Relaxed structures from a DFT study of HCl adsorbed on 4H-SiC(0001), with one OH on each top Si atom

They can include metastable forms and reference structures, such as a clean host or a free molecule. Learned potentials proposed many of the starting structures, and made any amorphous part.

A slab (C48ClH25O12Si48), relaxed in r2SCAN+rVV10 with the first 36 atoms held:
134
Lattice="10.6518 0 0 -5.3259 9.2248 0 0 0 28" pbc="T T F"
H 0 0 5
H 5.326 0 5
H 2.663 1.538 5
H 7.989 1.538 5
H 0 3.075 5
H 5.326 3.075 5
H -2.663 4.613 5
H 2.663 4.613 5
H 0 6.15 5
H 5.326 6.15 5
H -2.663 7.688 5
H 2.663 7.688 5
C 0 0 6.098
C 5.326 0 6.098
C 2.663 1.537 6.098
C 7.989 1.537 6.098
C 0 3.075 6.098
C 5.326 3.075 6.098
C -2.663 4.612 6.098
C 2.663 4.612 6.098
C 0 6.15 6.098
C 5.326 6.15 6.098
C -2.663 7.687 6.098
C 2.663 7.687 6.098
Si 3.551 0 6.729
Si 8.877 0 6.729
Si 0.888 1.537 6.729
Si 6.213 1.537 6.729
Si -1.775 3.075 6.729
Si 3.551 3.075 6.729
Si 0.888 4.612 6.729
Si 6.213 4.612 6.729
Si -1.775 6.15 6.729
Si 3.551 6.15 6.729
Si -4.438 7.687 6.729
Si 0.888 7.687 6.729
C 3.551 0.001 8.616
C 8.877 0.001 8.617
C 0.888 1.536 8.617
C 6.214 1.536 8.617
C -1.775 3.076 8.617
C 3.551 3.076 8.616
C 0.888 4.61 8.617
C 6.214 4.611 8.617
C -1.775 6.151 8.616
C 3.551 6.151 8.617
C -4.439 7.687 8.617
C 0.888 7.686 8.617
Si 2.663 1.539 9.246
Si 7.99 1.539 9.246
Si 0 3.072 9.248
Si 5.326 3.073 9.245
Si -2.663 4.614 9.245
Si 2.663 4.613 9.246
Si 0 6.148 9.246
Si 5.326 6.148 9.246
Si -2.663 7.689 9.245
Si 2.663 7.688 9.246
Si -5.326 9.224 9.248
Si 0 9.223 9.245
C 2.664 1.542 11.128
C 7.99 1.541 11.131
C -0.001 3.069 11.133
C 5.326 3.071 11.128
C -2.662 4.617 11.128
C 2.663 4.616 11.129
C 0 6.145 11.128
C 5.326 6.146 11.129
C -2.663 7.691 11.128
C 2.663 7.691 11.129
C 0 9.22 11.128
C 5.326 9.221 11.132
Si 1.777 0.006 11.764
Si 7.101 0.005 11.763
Si 4.439 1.531 11.762
Si 9.764 1.53 11.771
Si 1.776 3.08 11.765
Si 7.101 3.082 11.76
Si -0.887 4.606 11.765
Si 4.438 4.606 11.763
Si -3.55 6.157 11.764
Si 1.775 6.155 11.763
Si -0.887 7.681 11.763
Si 4.439 7.681 11.765
C 1.782 0.017 13.652
C 7.106 0.014 13.654
C 4.445 1.521 13.653
C 9.767 1.519 13.674
C 1.78 3.09 13.657
C 7.107 3.093 13.65
C -0.882 4.596 13.657
C 4.443 4.596 13.655
C -3.545 6.167 13.655
C 1.78 6.164 13.654
C -0.882 7.67 13.652
C 4.444 7.67 13.657
Si 2.677 1.556 14.265
Si 7.992 1.555 14.255
Si 0.014 3.059 14.271
Si 5.337 3.057 14.257
Si -2.651 4.634 14.263
Si 2.675 4.631 14.267
Si 0.013 6.133 14.264
Si 5.338 6.131 14.267
Si -2.649 7.707 14.264
Si 2.675 7.703 14.263
Si -5.309 9.199 14.272
Si 0.01 9.204 14.266
O 2.796 1.627 15.911
O 8.007 1.67 15.92
O 0.148 3.008 15.917
O 5.461 2.979 15.907
O -2.546 4.701 15.911
O 2.789 4.703 15.912
O 0.125 6.07 15.911
O 5.45 6.06 15.913
O -2.538 7.779 15.911
O 2.794 7.772 15.905
O -5.163 9.127 15.913
O 0.112 9.135 15.911
H 7.195 2.11 16.241
H 1.998 1.967 16.344
H 4.672 2.613 16.336
H 1.987 5.038 16.341
H 7.313 5.069 16.331
H -0.681 5.744 16.34
H 4.645 5.727 16.34
H -3.33 8.152 16.328
H -0.689 8.783 16.33
H -0.653 2.74 16.389
H 1.984 8.041 16.362
H 4.753 8.724 16.398
H 8.481 0.877 17.388
Cl 8.83 0.433 18.573

A slab (C48ClH25O12Si48), relaxed in r2SCAN+rVV10 with the first 36 atoms held:
134
Lattice="10.6518 0 0 -5.3259 9.2248 0 0 0 28" pbc="T T F"
H 0 0 5
H 5.326 0 5
H 2.663 1.538 5
H 7.989 1.538 5
H 0 3.075 5
H 5.326 3.075 5
H -2.663 4.613 5
H 2.663 4.613 5
H 0 6.15 5
H 5.326 6.15 5
H -2.663 7.688 5
H 2.663 7.688 5
C 0 0 6.098
C 5.326 0 6.098
C 2.663 1.537 6.098
C 7.989 1.537 6.098
C 0 3.075 6.098
C 5.326 3.075 6.098
C -2.663 4.612 6.098
C 2.663 4.612 6.098
C 0 6.15 6.098
C 5.326 6.15 6.098
C -2.663 7.687 6.098
C 2.663 7.687 6.098
Si 3.551 0 6.729
Si 8.877 0 6.729
Si 0.888 1.537 6.729
Si 6.213 1.537 6.729
Si -1.775 3.075 6.729
Si 3.551 3.075 6.729
Si 0.888 4.612 6.729
Si 6.213 4.612 6.729
Si -1.775 6.15 6.729
Si 3.551 6.15 6.729
Si -4.438 7.687 6.729
Si 0.888 7.687 6.729
C 3.551 0.001 8.617
C 8.877 0.001 8.617
C 0.888 1.536 8.617
C 6.214 1.536 8.617
C -1.775 3.076 8.617
C 3.551 3.076 8.617
C 0.888 4.611 8.617
C 6.214 4.611 8.617
C -1.775 6.151 8.617
C 3.551 6.151 8.617
C -4.438 7.686 8.617
C 0.888 7.686 8.617
Si 2.663 1.539 9.246
Si 7.989 1.539 9.246
Si 0 3.073 9.246
Si 5.326 3.073 9.246
Si -2.663 4.614 9.246
Si 2.663 4.614 9.246
Si 0 6.148 9.246
Si 5.326 6.148 9.246
Si -2.662 7.689 9.246
Si 2.663 7.689 9.246
Si -5.326 9.223 9.246
Si 0 9.223 9.246
C 2.663 1.542 11.129
C 7.989 1.542 11.129
C 0 3.07 11.13
C 5.326 3.07 11.129
C -2.663 4.617 11.13
C 2.663 4.617 11.129
C 0 6.145 11.13
C 5.326 6.145 11.129
C -2.662 7.692 11.129
C 2.663 7.692 11.13
C 0 9.22 11.13
C 5.326 9.22 11.13
Si 1.776 0.006 11.764
Si 7.102 0.006 11.764
Si 4.439 1.531 11.764
Si 9.765 1.531 11.765
Si 1.776 3.081 11.763
Si 7.101 3.081 11.764
Si -0.887 4.606 11.765
Si 4.439 4.606 11.764
Si -3.55 6.157 11.763
Si 1.776 6.156 11.765
Si -0.887 7.681 11.765
Si 4.439 7.681 11.764
C 1.781 0.017 13.656
C 7.107 0.017 13.656
C 4.444 1.52 13.656
C 9.77 1.52 13.656
C 1.782 3.092 13.654
C 7.107 3.092 13.655
C -0.882 4.595 13.659
C 4.444 4.595 13.655
C -3.545 6.168 13.654
C 1.781 6.167 13.657
C -0.882 7.67 13.657
C 4.444 7.67 13.656
Si 2.676 1.557 14.264
Si 8.001 1.557 14.266
Si 0.014 3.054 14.266
Si 5.338 3.055 14.265
Si -2.652 4.632 14.262
Si 2.676 4.632 14.264
Si 0.012 6.13 14.267
Si 5.338 6.13 14.264
Si -2.651 7.707 14.264
Si 2.676 7.707 14.265
Si -5.313 9.205 14.265
Si 0.013 9.205 14.265
O 2.776 1.636 15.913
O 8.108 1.631 15.912
O 0.138 2.981 15.912
O 5.439 2.98 15.913
O -2.563 4.716 15.911
O 2.78 4.709 15.913
O 0.12 6.057 15.916
O 5.443 6.052 15.913
O -2.549 7.783 15.913
O 2.778 7.785 15.914
O -5.209 9.128 15.914
O 0.114 9.128 15.914
H 1.979 2.014 16.317
H 7.316 1.996 16.335
H 4.641 2.609 16.322
H 1.979 5.071 16.323
H 7.289 5.098 16.309
H -0.674 5.694 16.337
H 4.647 5.679 16.323
H -3.347 8.154 16.322
H 1.979 8.153 16.323
H -0.684 8.756 16.322
H 4.64 8.768 16.323
H -0.652 2.632 16.354
Cl -1.86 3.668 18.673
H -1.53 3.275 19.846
